Relaxed surfaces of ReSeTe (F-43m)

Miller indices refer to the conventional cell with roughly a = 10.2 Å. A slab's termination, or an adsorbate's site, needn't be the most stable one. Unless it was free, the lattice is the bulk crystal's, which may come from another functional.

A (100) slab (12 Re, 12 Se and 12 Te atoms), relaxed in r2SCAN+rVV10:
36
Lattice="7.2344 0 0 0 7.2344 0 0 0 27.5049" pbc="T T F"
Te 3.617 1.569 7.114
Te 3.617 5.665 7.114
Se 0 1.895 7.21
Se 0 5.339 7.21
Re 1.436 0 7.75
Re 5.798 0 7.75
Re 0 1.446 9.679
Re 0 5.789 9.679
Te 1.756 3.617 9.946
Te 5.478 3.617 9.946
Se 1.938 0 10.075
Se 5.297 0 10.075
Se 3.617 1.673 12.368
Te 0 1.878 12.449
Te 0 5.357 12.449
Se 3.617 5.562 12.368
Re 2.191 3.617 12.749
Re 5.043 3.617 12.749
Re 3.617 2.191 14.756
Re 3.617 5.043 14.756
Te 1.878 0 15.056
Te 5.357 0 15.056
Se 1.673 3.617 15.137
Se 5.562 3.617 15.137
Se 0 1.938 17.43
Se 0 5.297 17.43
Te 3.617 1.756 17.559
Te 3.617 5.478 17.559
Re 1.446 0 17.826
Re 5.789 0 17.826
Re 0 1.436 19.755
Re 0 5.798 19.755
Se 1.895 0 20.294
Se 5.339 0 20.294
Te 1.569 3.617 20.39
Te 5.665 3.617 20.39

A (311) slab (16 Re, 16 Se and 16 Te atoms), relaxed in r2SCAN+rVV10 with the first 19 atoms held:
48
Lattice="7.2344 0 0 -3.6172 11.9969 0 0 0 27.3735" pbc="T T F"
Re -1.429 9.156 11.507
Re 1.429 9.156 11.507
Te 3.617 10.871 11.973
Se 0 11.074 12.005
Te 1.75 4.89 12.072
Te 5.484 4.89 12.072
Re 0 7.002 12.725
Se 3.617 2.098 13.43
Te 0 2.251 13.565
Se -1.947 8.138 13.666
Se 1.947 8.138 13.666
Re 0 9.587 13.944
Re 2.188 3.703 14.591
Re 5.046 3.703 14.591
Te 0 5.418 15.058
Se 3.617 5.62 15.09
Te -1.75 11.434 15.157
Te 1.75 11.434 15.157
Re 3.617 1.548 15.81
Se -0.035 0.967 7.235
Te 3.576 0.852 7.72
Te 3.59 3.993 8.192
Re 1.399 2.432 8.553
Re 5.769 2.42 8.574
Se -0.037 4.409 8.752
Te 1.967 10.252 8.99
Te -1.849 10.359 8.97
Re -0.003 0.362 9.693
Se 0.001 7.547 10.322
Te 3.624 7.742 10.456
Se 5.306 1.53 10.72
Se 1.917 1.556 10.696
Re -0.011 3.021 10.87
Se 3.617 8.68 16.408
Te 0 8.787 16.641
Se 1.687 2.706 16.806
Se 5.545 2.708 16.808
Re 3.615 4.168 16.961
Re -2.177 10.236 17.645
Re 2.176 10.235 17.644
Te 0 11.956 18.191
Se -0.002 0.158 18.348
Te 2.006 5.856 18.377
Te 5.228 5.857 18.378
Re 3.62 8.006 18.69
Se -1.662 9.042 19.829
Se 1.67 9.042 19.831
Re 3.621 10.371 19.927

A (311) slab (16 Re, 16 Se and 16 Te atoms), relaxed in r2SCAN+rVV10 with the first 19 atoms held:
48
Lattice="7.2344 0 0 -3.6172 11.9969 0 0 0 27.3735" pbc="T T F"
Re -1.429 9.156 11.507
Re 1.429 9.156 11.507
Te 3.617 10.871 11.973
Se 0 11.074 12.005
Te 1.75 4.89 12.072
Te 5.484 4.89 12.072
Re 0 7.002 12.725
Se 3.617 2.098 13.43
Te 0 2.251 13.565
Se -1.947 8.138 13.666
Se 1.947 8.138 13.666
Re 0 9.587 13.944
Re 2.188 3.703 14.591
Re 5.046 3.703 14.591
Te 0 5.418 15.058
Se 3.617 5.62 15.09
Te -1.75 11.434 15.157
Te 1.75 11.434 15.157
Re 3.617 1.548 15.81
Se -0.007 0.986 7.229
Te 3.595 1.173 7.453
Re 1.415 2.501 8.524
Re 5.773 2.46 8.533
Te 3.595 4.154 8.474
Se -0.045 4.441 8.79
Te 1.984 10.204 9.015
Te -1.626 10.449 8.975
Re 0.028 0.365 9.662
Se -0.003 7.544 10.325
Te 3.619 7.921 10.272
Se 1.93 1.569 10.648
Se 5.314 1.512 10.656
Re -0.012 3.025 10.874
Se 3.616 8.688 16.399
Te -0.001 8.782 16.644
Se 1.688 2.707 16.807
Se 5.546 2.707 16.808
Re 3.617 4.169 16.961
Re -2.173 10.235 17.643
Re 2.171 10.235 17.643
Te -0.001 11.955 18.189
Se -0.001 0.165 18.333
Te 2.008 5.862 18.37
Te 5.226 5.864 18.368
Re 3.616 8.015 18.678
Se -1.676 9.043 19.849
Se 1.675 9.044 19.85
Re 3.617 10.388 19.914

A (111) slab (8 Re, 8 Se and 8 Te atoms), relaxed in r2SCAN+rVV10 with the first 9 atoms held:
24
Lattice="7.2344 0 0 -3.6172 6.2652 0 0 0 24.562" pbc="T T F"
Te 0 0 10.312
Se 3.617 0.16 10.44
Se 1.947 3.052 10.44
Se 5.287 3.052 10.44
Re 0 4.177 11.395
Se 3.617 2.088 13.167
Te 0 2.156 13.36
Te -1.75 5.187 13.36
Te 1.75 5.187 13.36
Se 0 4.177 7.217
Te 1.748 1.009 7.461
Te 5.487 1.009 7.461
Te 3.617 4.247 7.461
Re 0 2.539 9.055
Re -1.419 4.996 9.055
Re 1.419 4.996 9.055
Re 3.617 0.431 14.963
Re 2.182 2.917 14.963
Re 5.053 2.917 14.963
Te 0 4.177 16.268
Se 1.659 0.958 16.428
Se 5.576 0.958 16.428
Se 3.617 4.35 16.428
Re 3.617 2.088 17.112

A (511) slab (24 Re, 24 Se and 24 Te atoms), relaxed in r2SCAN+rVV10 with the first 31 atoms held:
72
Lattice="7.2344 0 0 -3.6172 18.7955 0 0 0 27.581" pbc="T T F"
Te 1.75 4.514 11.37
Te 5.484 4.514 11.37
Re 0 6.703 11.667
Re -1.429 15.59 12.081
Re 1.429 15.59 12.081
Te 3.617 17.358 12.259
Se 0 17.563 12.258
Se 1.947 7.979 12.409
Se 5.287 7.979 12.409
Re 0 9.454 12.445
Se 3.617 1.982 13.167
Te 0 2.156 13.275
Te -1.75 11.475 13.339
Te 1.75 11.475 13.339
Re 0 13.665 13.636
Re 2.188 3.756 14.049
Re 5.046 3.756 14.049
Te 0 5.524 14.228
Se 3.617 5.729 14.227
Se -1.947 14.94 14.378
Se 1.947 14.94 14.378
Re 0 16.415 14.414
Se 3.617 8.943 15.136
Te 0 9.117 15.244
Te -1.75 18.436 15.308
Te 1.75 18.436 15.308
Re 3.617 1.831 15.605
Re 2.188 10.717 16.018
Re 5.046 10.717 16.018
Te 0 12.486 16.197
Se 3.617 12.691 16.196
Se 3.617 18.67 7.251
Te 3.617 3.044 7.732
Te 0 18.655 7.717
Se 0 3.519 8.181
Re 1.434 1.533 8.316
Re 5.801 1.533 8.316
Se 0 6.876 9.179
Te 3.617 7.208 9.171
Te -1.96 16.299 9.407
Te 1.96 16.299 9.407
Re 3.617 18.48 9.772
Te 3.617 10.271 10.071
Re -1.442 8.579 10.177
Re 1.442 8.579 10.177
Se 0 10.55 10.195
Re 0 2.491 10.492
Se 1.926 0.998 10.573
Se 5.308 0.998 10.573
Se 0 13.816 11.171
Te 3.617 13.952 11.406
Re 3.617 4.637 16.323
Se 1.697 3.155 16.401
Se 5.538 3.155 16.401
Se 3.617 15.908 16.993
Te 0 16.055 17.199
Te 2.039 6.54 17.528
Te 5.196 6.54 17.528
Re 3.617 8.795 17.495
Re -2.18 17.648 17.959
Re 2.18 17.648 17.959
Te 3.617 0.639 18.211
Se 0 0.862 18.343
Re 3.617 11.527 18.271
Se -1.705 10.023 18.373
Se 1.705 10.023 18.373
Te -2.007 13.429 19.396
Te 2.007 13.429 19.396
Re 3.617 15.607 19.353
Re 3.617 18.148 20.188
Se -1.664 16.819 20.297
Se 1.664 16.819 20.297

A (511) slab (24 Re, 24 Se and 24 Te atoms), relaxed in r2SCAN+rVV10 with the first 31 atoms held:
72
Lattice="7.2344 0 0 -3.6172 18.7955 0 0 0 27.581" pbc="T T F"
Te 1.75 4.514 11.37
Te 5.484 4.514 11.37
Re 0 6.703 11.667
Re -1.429 15.59 12.081
Re 1.429 15.59 12.081
Te 3.617 17.358 12.259
Se 0 17.563 12.258
Se 1.947 7.979 12.409
Se 5.287 7.979 12.409
Re 0 9.454 12.445
Se 3.617 1.982 13.167
Te 0 2.156 13.275
Te -1.75 11.475 13.339
Te 1.75 11.475 13.339
Re 0 13.665 13.636
Re 2.188 3.756 14.049
Re 5.046 3.756 14.049
Te 0 5.524 14.228
Se 3.617 5.729 14.227
Se -1.947 14.94 14.378
Se 1.947 14.94 14.378
Re 0 16.415 14.414
Se 3.617 8.943 15.136
Te 0 9.117 15.244
Te -1.75 18.436 15.308
Te 1.75 18.436 15.308
Re 3.617 1.831 15.605
Re 2.188 10.717 16.018
Re 5.046 10.717 16.018
Te 0 12.486 16.197
Se 3.617 12.691 16.196
Se 3.617 18.68 7.235
Te 3.617 0.146 7.373
Te 3.617 3.236 7.988
Se 0 3.551 8.218
Re 1.438 1.576 8.271
Re 5.797 1.576 8.271
Se 0 6.896 9.174
Te 3.617 7.227 9.172
Te -1.786 16.349 9.415
Te 1.786 16.349 9.415
Re 3.617 18.463 9.733
Te 3.617 10.274 10.019
Re -1.44 8.592 10.178
Re 1.44 8.592 10.178
Se 0 10.562 10.199
Se 1.928 0.985 10.516
Se 5.307 0.985 10.516
Re 0 2.485 10.498
Te 3.617 14.164 11.071
Se 0 13.811 11.178
Re 3.617 4.636 16.322
Se 1.696 3.154 16.401
Se 5.538 3.154 16.401
Se 3.617 15.919 16.981
Te 0 16.053 17.204
Te 2.039 6.542 17.519
Te 5.196 6.542 17.519
Re 3.617 8.793 17.495
Re -2.173 17.649 17.957
Re 2.173 17.649 17.957
Te 3.617 0.64 18.21
Se 0 0.866 18.327
Re 3.617 11.526 18.269
Se -1.704 10.021 18.376
Se 1.704 10.021 18.376
Re 3.617 15.617 19.337
Te -2.009 13.435 19.384
Te 2.009 13.435 19.384
Re 3.617 18.163 20.173
Se -1.675 16.823 20.317
Se 1.675 16.823 20.317

A (211) slab (20 Re, 20 Se and 20 Te atoms), relaxed in r2SCAN+rVV10 with the first 26 atoms held:
60
Lattice="7.2344 0 0 0 17.7206 0 0 0 26.7722" pbc="T T F"
Re 0 3.537 11.159
Se 0 8.065 11.437
Te 0 16.958 11.53
Te 3.617 8.193 11.597
Re 3.617 13.017 11.597
Se 3.617 17.152 11.597
Te 1.75 5.145 12.675
Te 5.484 5.145 12.675
Se 1.67 13.972 12.721
Se 5.565 13.972 12.721
Re 1.429 9.444 12.86
Re 5.805 9.444 12.86
Re 3.617 15.351 13.247
Se 3.617 2.158 13.525
Te 3.617 11.052 13.618
Te 0 2.286 13.685
Re 0 7.11 13.685
Se 0 11.245 13.685
Se 1.947 8.065 14.81
Se 5.287 8.065 14.81
Te 1.867 16.958 14.763
Te 5.368 16.958 14.763
Re 2.188 3.537 14.949
Re 5.046 3.537 14.949
Re 0 9.444 15.335
Se 0 13.972 15.614
Se 0 2.124 7.242
Te 3.617 2.087 7.598
Te 1.636 16.852 8.495
Te 5.598 16.852 8.495
Re 1.435 3.367 8.774
Re 5.799 3.367 8.774
Te 3.617 5.004 8.823
Se 0 5.275 9.337
Se 3.617 13.944 9.31
Re 0 1.121 9.55
Te 0 13.898 9.633
Te 1.933 11.057 10.583
Te 5.302 11.057 10.583
Se 1.926 2.102 10.721
Se 5.308 2.102 10.721
Re 2.196 15.32 10.768
Re 5.038 15.32 10.768
Re 3.617 1.185 15.769
Te 0 5.163 15.755
Te 3.617 14.088 15.777
Se 3.617 5.376 15.858
Se 1.658 2.162 16.966
Se 5.576 2.162 16.966
Te 1.606 10.864 17.02
Te 5.629 10.864 17.02
Re 1.441 15.337 17.038
Re 5.793 15.337 17.038
Re 3.617 3.463 17.246
Re 0 12.935 17.724
Te 3.617 16.947 17.846
Se 0 17.112 18.052
Se 1.952 13.796 19.002
Se 5.283 13.796 19.002
Re 0 15.095 19.315

A (310) slab (28 Re, 28 Se and 28 Te atoms), relaxed in r2SCAN+rVV10:
84
Lattice="10.231 0 0 0 16.1766 0 0 0 27.7094" pbc="T T F"
Se 3.54 5.724 7.295
Re 5.815 6.022 7.89
Se 6.353 8.308 8.089
Te 1.349 8.379 8.072
Re 3.968 7.819 8.601
Te 3.651 10.473 8.842
Se 8.852 10.463 8.897
Te 3.527 2.522 9.207
Re 0.98 10.626 9.493
Se 6.507 4.683 9.718
Re 4.037 5.212 9.748
Se 1.322 13.03 9.7
Te 6.572 13.08 9.664
Te 1.251 5.19 9.909
Re 9.208 12.529 10.131
Re 6.124 7.104 10.331
Te 8.84 15.232 10.344
Se 3.857 15.284 10.419
Te 8.919 7.282 10.698
Se 3.771 7.342 10.922
Re 6.205 15.434 11.032
Te 1.493 1.83 11.158
Se 6.605 1.645 11.256
Re 9.226 9.993 11.333
Te 6.467 9.639 11.479
Re 4.22 1.242 11.592
Se 1.391 9.561 11.579
Re 1.043 11.954 11.959
Se 8.907 3.993 12.067
Te 3.866 4.019 12.251
Te 3.817 12.146 12.286
Se 8.885 12.146 12.453
Re 1.058 4.254 12.556
Re 4.131 14.891 12.857
Se 1.406 6.623 13.037
Te 1.356 14.516 13.017
Te 6.497 6.523 13.053
Re 9.263 6.117 13.248
Se 6.511 14.417 13.156
Re 6.185 0.641 13.489
Te 8.974 0.862 13.814
Se 3.788 8.842 13.763
Se 3.788 0.864 13.947
Te 8.974 8.844 13.895
Re 6.185 9.065 14.221
Re 9.263 3.589 14.461
Se 6.511 11.465 14.554
Se 1.406 3.083 14.672
Te 6.497 3.183 14.657
Te 1.356 11.367 14.692
Re 4.131 10.991 14.853
Re 1.058 5.452 15.153
Se 8.885 13.737 15.256
Te 3.817 13.737 15.423
Te 3.866 5.687 15.459
Se 8.907 5.713 15.643
Re 1.043 13.929 15.751
Se 1.391 0.145 16.13
Re 4.22 8.464 16.117
Te 6.467 0.067 16.23
Re 9.226 15.889 16.377
Se 6.605 8.061 16.454
Te 1.493 7.876 16.552
Re 6.205 10.448 16.678
Se 3.771 2.363 16.787
Te 8.919 2.424 17.012
Se 3.857 10.599 17.291
Re 6.124 2.602 17.378
Te 8.84 10.65 17.366
Re 9.208 13.353 17.578
Te 1.251 4.516 17.801
Re 4.037 4.494 17.961
Se 6.507 5.023 17.991
Te 6.572 12.802 18.045
Se 1.322 12.852 18.009
Re 0.98 15.257 18.216
Te 3.527 7.184 18.503
Se 8.852 15.42 18.813
Te 3.651 15.409 18.867
Re 3.968 1.887 19.108
Te 1.349 1.327 19.638
Se 6.353 1.398 19.621
Re 5.815 3.684 19.819
Se 3.54 3.982 20.414

A (221) slab (28 Re, 28 Se and 28 Te atoms), relaxed in r2SCAN+rVV10 with the first 41 atoms held:
84
Lattice="7.2344 0 0 0 21.7032 0 0 0 28.73" pbc="T T F"
Se 1.67 9.553 11.719
Se 5.565 9.553 11.719
Te 1.867 20.459 11.7
Te 5.368 20.459 11.7
Re 0 15.451 11.955
Se 3.617 1.855 12.375
Te 0 12.68 12.47
Te 0 1.867 12.58
Se 3.617 12.799 12.637
Re 1.429 17.833 12.628
Re 5.805 17.833 12.628
Re 3.617 10.375 12.944
Te 1.75 4.784 13.405
Te 5.484 4.784 13.405
Se 1.947 15.582 13.424
Se 5.287 15.582 13.424
Re 3.617 21.48 13.66
Se 0 7.883 14.081
Te 3.617 18.708 14.176
Re 2.188 2.158 14.334
Re 5.046 2.158 14.334
Te 3.617 7.895 14.285
Se 0 18.828 14.342
Re 0 16.404 14.649
Te 1.867 10.813 15.11
Te 5.368 10.813 15.11
Se 1.67 21.611 15.129
Se 5.565 21.611 15.129
Re 0 5.805 15.365
Se 3.617 13.912 15.786
Te 0 3.034 15.881
Se 3.617 3.153 16.047
Re 1.429 8.187 16.039
Re 5.805 8.187 16.039
Te 0 13.924 15.99
Re 3.617 0.729 16.355
Se 1.947 5.936 16.835
Se 5.287 5.936 16.835
Te 1.75 16.841 16.816
Te 5.484 16.841 16.816
Re 3.617 11.834 17.07
Se 0 5.65 7.192
Te 3.617 5.537 7.493
Te 1.914 8.502 8.314
Te 5.32 8.502 8.314
Re 0 3.723 8.595
Se 3.617 11.555 8.927
Re 1.432 5.901 9.24
Re 5.802 5.901 9.24
Te 0 11.31 9.151
Se 1.942 3.546 9.941
Se 5.293 3.546 9.941
Te 1.648 14.397 9.963
Te 5.586 14.397 9.963
Re 3.617 9.486 10.264
Se 0 17.543 10.645
Te 3.617 6.71 10.803
Re 2.19 11.805 10.914
Re 5.044 11.805 10.914
Te 3.617 17.432 10.878
Se 0 6.827 10.988
Re 0 4.399 11.247
Se 0 19.939 17.48
Te 3.617 9.047 17.639
Re 2.183 14.222 17.742
Re 5.051 14.222 17.742
Te 3.617 19.936 17.705
Se 0 9.159 17.838
Re 0 6.793 17.88
Te 1.964 1.129 18.576
Te 5.271 1.129 18.576
Se 1.66 11.939 18.618
Se 5.574 11.939 18.618
Re 0 17.857 18.766
Te 0 15.079 19.338
Re 1.438 20.248 19.439
Re 5.796 20.248 19.439
Se 3.617 15.212 19.537
Re 3.617 12.847 19.586
Se 1.935 17.961 20.323
Se 5.299 17.961 20.323
Te 3.617 20.867 21.179
Se 0 21.324 21.188
Re 0 18.936 21.283

A (531) slab (24 Re, 24 Se and 24 Te atoms), relaxed in r2SCAN+rVV10 with the first 30 atoms held:
72
Lattice="12.5303 0 0 -2.0884 12.3551 0 0 0 26.8907" pbc="T T F"
Re 1.263 6.123 11.255
Re 7.528 6.79 11.618
Te 6.265 4.27 11.67
Te -1.011 10.351 11.726
Se -0.16 4.209 11.782
Te 5.255 10.453 11.781
Re 10.004 8.045 12.301
Se 2.088 12.083 12.448
Re 2.088 3.752 12.621
Se 9.478 5.676 12.581
Te 8.286 11.991 12.618
Se 3.213 5.919 12.713
Re 7.528 9.3 12.984
Re 1.263 9.967 13.347
Te 0 7.447 13.399
Te 7.343 1.173 13.455
Te 1.078 1.275 13.511
Se 6.105 7.386 13.512
Re 3.739 11.222 14.03
Se 10.442 2.905 14.177
Te 4.11 2.813 14.347
Se 3.213 8.853 14.31
Re 8.354 6.929 14.351
Se 9.478 9.096 14.443
Re 3.352 0.122 14.714
Re 9.617 0.789 15.077
Te 6.265 10.624 15.129
Te 1.078 4.35 15.184
Te 7.343 4.452 15.24
Se -0.16 10.563 15.241
Se 8.534 2.727 7.214
Te 11.733 3.851 8.152
Re 7.804 0.739 8.267
Te 5.461 4.453 8.416
Se 2.075 5.732 8.943
Re 10.093 1.88 9.001
Se 7.54 11.789 9.003
Te 8.668 5.7 9.288
Re 7.593 3.077 9.571
Te 0.063 1.2 9.755
Se 6.114 1.067 9.898
Re 1.218 3.67 9.934
Te 5.274 7.082 9.929
Te -1.108 7.206 10.052
Re 3.699 4.866 10.581
Se 8.357 8.912 10.699
Se 3.165 2.484 10.766
Re 8.371 0.607 10.908
Te 1.962 8.786 10.866
Se 9.472 2.778 11.112
Re 12.079 2.07 15.787
Se 4.258 6.026 15.799
Re 2.112 10.07 16.014
Se 9.459 12.015 16.199
Se 3.185 12.229 16.228
Te 10.153 6.038 16.263
Re 9.584 3.328 16.44
Re 3.347 3.97 16.776
Te 2.077 1.441 16.912
Se 8.135 1.365 16.967
Te 7.552 7.363 16.979
Te 1.169 7.831 17.201
Re 5.894 5.189 17.455
Re 10.38 1.099 17.676
Te 4.051 9.17 17.779
Se 5.247 2.805 17.875
Se 11.554 3.154 17.969
Re 3.447 6.551 17.963
Te 8.247 4.262 18.777
Se 1.917 4.758 18.758
Re 4.18 4.362 19.324
Se 5.31 6.424 19.618

A (331) slab (20 Re, 20 Se and 20 Te atoms), relaxed in r2SCAN+rVV10 with the first 26 atoms held:
60
Lattice="7.2344 0 0 3.6172 15.767 0 0 0 27.7426" pbc="T T F"
Re 5.046 11.771 11.587
Re 9.423 11.771 11.587
Se 3.617 1.723 11.954
Se 5.565 9.448 12.134
Se 8.904 9.448 12.134
Te 7.234 1.713 12.159
Re 7.234 15.285 13.006
Te 7.234 12.474 13.219
Te 1.75 4.524 13.295
Te 5.484 4.524 13.295
Re 3.617 10.132 13.441
Se 3.617 12.575 13.398
Re 2.188 1.813 13.934
Re 5.046 1.813 13.934
Se 7.234 7.532 14.301
Te 3.617 7.522 14.506
Se 5.287 15.257 14.481
Se 9.182 15.257 14.481
Re 7.234 5.327 15.354
Te 7.234 2.516 15.566
Te 5.368 10.333 15.642
Te 9.101 10.333 15.642
Se 3.617 2.617 15.745
Re 3.617 0.174 15.788
Re 5.805 7.622 16.281
Re 8.663 7.622 16.281
Se 7.234 6.057 7.217
Te 3.617 6.07 7.529
Re 7.235 3.993 8.399
Te 5.399 8.79 8.667
Te 9.069 8.79 8.668
Re 1.425 6.087 9.289
Re 5.81 6.087 9.289
Se 3.617 11.738 9.583
Se 1.948 3.678 9.712
Se 5.287 3.678 9.711
Te 7.235 11.618 9.797
Re 3.617 9.535 10.677
Te 3.617 6.731 10.929
Te 5.473 14.449 10.947
Te 8.996 14.449 10.947
Re 7.235 4.363 11.114
Se 7.235 6.802 11.134
Se 3.617 13.319 16.622
Se 1.961 5.265 16.895
Se 5.273 5.265 16.895
Te 7.234 13.316 16.853
Re 3.617 11.118 17.687
Te 1.893 0.33 17.997
Te 5.342 0.33 17.996
Re 7.234 6.051 17.962
Te 3.617 8.3 17.956
Se 7.234 8.409 18.173
Re 5.051 13.431 18.601
Re 9.418 13.43 18.601
Se 5.556 11.064 19.256
Se 8.913 11.064 19.256
Re 3.617 11.94 20.3
Te 7.235 13.94 20.354
Se 3.617 14.318 20.464

A (331) slab (20 Re, 20 Se and 20 Te atoms), relaxed in r2SCAN+rVV10 with the first 26 atoms held:
60
Lattice="7.2344 0 0 3.6172 15.767 0 0 0 27.7426" pbc="T T F"
Re 5.046 11.771 11.587
Re 9.423 11.771 11.587
Se 3.617 1.723 11.954
Se 5.565 9.448 12.134
Se 8.904 9.448 12.134
Te 7.234 1.713 12.159
Re 7.234 15.285 13.006
Te 7.234 12.474 13.219
Te 1.75 4.524 13.295
Te 5.484 4.524 13.295
Re 3.617 10.132 13.441
Se 3.617 12.575 13.398
Re 2.188 1.813 13.934
Re 5.046 1.813 13.934
Se 7.234 7.532 14.301
Te 3.617 7.522 14.506
Se 5.287 15.257 14.481
Se 9.182 15.257 14.481
Re 7.234 5.327 15.354
Te 7.234 2.516 15.566
Te 5.368 10.333 15.642
Te 9.101 10.333 15.642
Se 3.617 2.617 15.745
Re 3.617 0.174 15.788
Re 5.805 7.622 16.281
Re 8.663 7.622 16.281
Se 7.235 6.063 7.212
Te 3.617 5.953 7.505
Re 7.235 3.994 8.395
Te 5.329 8.781 8.64
Te 9.138 8.782 8.641
Re 1.43 6.09 9.277
Re 5.805 6.09 9.277
Se 3.617 11.74 9.585
Se 1.942 3.674 9.714
Se 5.293 3.674 9.713
Te 7.235 11.474 9.77
Re 3.617 9.537 10.683
Te 3.618 6.722 10.921
Te 5.53 14.428 10.917
Te 8.941 14.428 10.918
Re 7.234 4.373 11.109
Se 7.234 6.814 11.118
Se 3.616 13.336 16.636
Se 1.962 5.262 16.901
Se 5.272 5.262 16.901
Te 7.233 13.311 16.858
Re 3.617 11.128 17.69
Te 1.967 0.33 18.043
Te 5.279 0.332 18.035
Re 7.234 6.047 17.962
Te 3.617 8.304 17.959
Se 7.234 8.403 18.175
Re 5.053 13.434 18.617
Re 9.413 13.434 18.616
Se 5.552 11.066 19.248
Se 8.914 11.066 19.247
Re 3.616 11.931 20.308
Te 7.233 13.864 20.41
Se 3.615 14.315 20.473

A (210) slab (20 Re, 20 Se and 20 Te atoms), relaxed in r2SCAN+rVV10:
60
Lattice="10.231 0 0 -5.1155 11.4386 0 0 0 27.3656" pbc="T T F"
Se 3.559 6.302 7.296
Re 5.83 6.532 7.928
Se -3.858 8.771 8.423
Te 1.377 8.823 8.43
Te 3.532 2.889 8.777
Re 3.985 8.216 8.86
Se -1.307 10.808 9.524
Te 3.696 10.814 9.464
Se 6.527 4.966 9.564
Re 4.051 5.479 9.665
Te 1.265 5.437 9.82
Re 1.048 10.885 10.132
Re 6.137 7.285 10.495
Te 1.483 1.945 10.627
Se 6.577 1.772 10.704
Te -1.294 7.424 10.881
Re 4.2 1.306 10.983
Se 3.782 7.442 11.1
Se -1.323 3.966 11.798
Re -0.986 10.058 11.87
Te 3.863 3.971 11.992
Te -3.749 9.651 11.96
Se 1.399 9.563 12.074
Re 1.058 4.157 12.321
Re 6.183 0.445 12.774
Te 8.971 0.613 13.121
Te 6.498 6.337 13.106
Se 1.409 6.441 13.108
Re -0.965 5.914 13.249
Se 3.786 0.592 13.262
Re -0.965 3.237 14.116
Se 3.786 8.559 14.104
Te -1.26 8.538 14.245
Se 1.409 2.709 14.257
Te 6.498 2.813 14.259
Re 6.183 8.706 14.592
Re 1.058 4.994 15.045
Se -3.716 11.027 15.292
Te 3.863 5.18 15.374
Te 1.367 10.939 15.406
Re 4.13 10.531 15.495
Se -1.323 5.185 15.568
Se 3.782 1.709 16.266
Re 4.2 7.845 16.383
Te 8.937 1.727 16.485
Te 1.483 7.206 16.739
Se 6.577 7.379 16.661
Re 6.137 1.865 16.87
Re -4.068 9.704 17.234
Te 1.265 3.714 17.546
Re 4.051 3.672 17.701
Se 6.527 4.185 17.802
Se 3.808 9.782 17.842
Te -1.419 9.775 17.902
Re 3.985 0.935 18.506
Te 3.532 6.262 18.589
Te 1.377 0.327 18.936
Se 6.373 0.38 18.942
Re 5.83 2.619 19.438
Se 3.559 2.849 20.069

A (110) slab (12 Re, 12 Se and 12 Te atoms), relaxed in r2SCAN+rVV10:
36
Lattice="7.2344 0 0 0 10.231 0 0 0 25.649" pbc="T T F"
Se 0 6.591 7.215
Te 3.617 6.153 7.374
Re 0 4.306 7.916
Se 1.935 3.702 9.144
Se 5.3 3.702 9.144
Re 1.441 6.156 9.22
Re 5.794 6.156 9.22
Te 1.98 8.872 9.177
Te 5.255 8.872 9.177
Re 0 4.128 10.644
Se 3.617 1.369 10.854
Te 0 1.323 11.049
Te 3.617 6.432 10.968
Se 0 6.515 11.169
Re 3.617 9.231 11.426
Re 2.194 1.019 12.825
Re 5.041 1.019 12.825
Te 1.749 3.796 12.825
Te 5.486 3.796 12.825
Se 1.658 8.866 12.825
Se 5.576 8.866 12.825
Re 3.617 9.231 14.223
Se 0 6.515 14.48
Te 0 1.323 14.6
Te 3.617 6.432 14.681
Se 3.617 1.369 14.795
Re 0 4.128 15.005
Re 1.441 6.156 16.429
Re 5.794 6.156 16.429
Se 1.935 3.702 16.505
Se 5.3 3.702 16.505
Te 1.98 8.872 16.472
Te 5.255 8.872 16.472
Re 0 4.306 17.733
Te 3.617 6.153 18.275
Se 0 6.591 18.434
